Relaxed structures: Fm-3m LiBr(100) on P-4m2 InGaP2(001) [zincblende (100)]

2 cells of LiBr(100) on 2 of InGaP2(001), with [010] along [110]; the film is strained by +3.6% and +3.6% in the plane and −2.0% along its normal. The learned potential PET-MAD placed the film on the substrate, for up to three pairs of terminations. DFT then relaxed up to 6 Å on each side of the interface, with the rest of the substrate held and the rest of the film rigid, and the same atoms of each slab alone.

The interface (14 Br, 8 Ga, 8 In, 14 Li and 16 P atoms), relaxed in r2SCAN+rVV10:
60
Lattice="3.9847 3.9847 0 -3.9847 3.9847 0 0 0 53.76" pbc="T T F"
In -0.005 0.008 7.392
P -0.003 2.363 7.728
P -0.003 5.621 7.729
Ga 1.988 1.993 9.12
Ga 1.987 5.978 9.119
P -2.006 3.985 10.452
P 2.007 3.985 10.452
In 0 0 11.999
In 0 3.985 11.999
P 0 1.992 13.547
P 0 5.977 13.547
Ga -1.992 1.992 14.853
Ga 1.992 1.992 14.853
P -1.992 3.985 16.16
P 1.992 3.985 16.16
In 0 0 17.708
In 0 3.985 17.708
P 0 1.992 19.256
P 0 5.977 19.256
Ga -1.992 1.992 20.562
Ga 1.992 1.992 20.562
P -1.992 3.985 21.869
P 1.992 3.985 21.869
In 0 0 23.417
In 0 3.985 23.417
P 0 2.007 24.96
P 0 5.962 24.961
Ga -1.992 5.975 26.285
Ga 1.993 5.976 26.285
P -2.337 3.983 27.638
P 2.337 3.983 27.638
In 0 3.983 28.181
Li -2.354 3.983 30.324
Li 2.355 3.983 30.323
Br 0.001 2.063 30.448
Br 0.001 5.903 30.447
Br -2.023 3.984 33.044
Br 2.027 3.984 33.044
Li 0.006 2.073 33.096
Li 0.007 5.889 33.095
Br 0.003 1.993 35.719
Li -1.989 3.986 35.719
Li 1.995 3.986 35.719
Br 0.003 5.978 35.719
Li 0.003 1.993 38.385
Br -1.989 3.986 38.385
Br 1.995 3.986 38.385
Li 0.003 5.978 38.385
Br 0.003 1.993 41.05
Li -1.989 3.986 41.05
Li 1.995 3.986 41.05
Br 0.003 5.978 41.05
Br -1.991 3.981 43.677
Br 1.994 3.981 43.677
Li 0.018 2.003 43.757
Li 0.018 5.988 43.757
Li -1.985 3.989 46.207
Li 1.999 3.989 46.207
Br 0.006 1.989 46.42
Br 0.006 5.974 46.42

The strained slab of Fm-3m LiBr(100) alone (14 Br and 14 Li atoms), relaxed in r2SCAN+rVV10:
28
Lattice="3.9847 3.9847 0 -3.9847 3.9847 0 0 0 30.24" pbc="T T F"
Br 0.007 1.988 7.083
Br -0.002 5.973 7.084
Li -2.008 3.992 7.3
Li 2.001 4.001 7.299
Li -0.009 2.023 9.74
Li -0.006 5.98 9.74
Br -1.986 3.981 9.826
Br 1.994 3.979 9.827
Br 0.002 1.993 12.455
Li -1.991 3.985 12.455
Li 1.994 3.985 12.455
Br 0.002 5.977 12.455
Li 0.002 1.993 15.121
Br -1.991 3.985 15.121
Br 1.994 3.985 15.121
Li 0.002 5.977 15.121
Br 0.002 1.993 17.787
Li -1.991 3.985 17.787
Li 1.994 3.985 17.787
Br 0.002 5.977 17.787
Br -1.992 3.981 20.413
Br 1.992 3.981 20.413
Li 0.017 2.003 20.494
Li 0.017 5.987 20.494
Li -1.987 3.989 22.944
Li 1.998 3.989 22.944
Br 0.004 1.989 23.157
Br 0.004 5.973 23.157

The interface (14 Br, 8 Ga, 8 In, 14 Li and 16 P atoms), relaxed in r2SCAN+rVV10:
60
Lattice="3.9847 3.9847 0 -3.9847 3.9847 0 0 0 53.76" pbc="T T F"
Ga -1.991 5.976 7.373
P -1.991 3.791 7.459
P 1.992 4.178 7.459
In -0.001 3.982 9.1
In -0.001 7.968 9.098
P -0.002 1.989 10.658
P 0.003 5.975 10.658
Ga -1.992 1.992 11.955
Ga 1.992 1.992 11.955
P -1.992 3.985 13.262
P 1.992 3.985 13.262
In 0 0 14.81
In 0 3.985 14.81
P 0 1.992 16.358
P 0 5.977 16.358
Ga -1.992 1.992 17.665
Ga 1.992 1.992 17.665
P -1.992 3.985 18.971
P 1.992 3.985 18.971
In 0 0 20.519
In 0 3.985 20.519
P 0 1.992 22.067
P 0 5.977 22.067
Ga -1.992 1.992 23.374
Ga 1.992 1.992 23.374
P -1.993 3.983 24.677
P 1.992 3.986 24.677
In -0.001 3.983 26.23
In 3.984 3.983 26.23
P 0.193 1.991 27.821
P -0.195 5.976 27.821
Ga 1.991 5.974 28.206
Li 0.274 1.988 30.441
Li -0.283 5.973 30.439
Br -1.994 3.898 30.463
Br 1.991 4.068 30.462
Br 0.031 1.992 33.106
Li -2.006 3.902 33.101
Li 1.984 4.069 33.101
Br -0.035 5.977 33.106
Li -0.002 1.994 35.763
Br -1.994 3.986 35.763
Br 1.991 3.986 35.763
Li -0.002 5.979 35.763
Br -0.002 1.994 38.429
Li -1.994 3.986 38.429
Li 1.991 3.986 38.429
Br -0.002 5.979 38.429
Li -0.002 1.994 41.095
Br -1.994 3.986 41.095
Br 1.991 3.986 41.095
Li -0.002 5.979 41.095
Br -0.003 1.99 43.721
Br -0.003 5.974 43.721
Li -1.979 3.996 43.801
Li 2.006 3.996 43.801
Li 0.002 1.997 46.251
Li 0.002 5.982 46.251
Br -1.991 3.982 46.465
Br 1.993 3.982 46.465
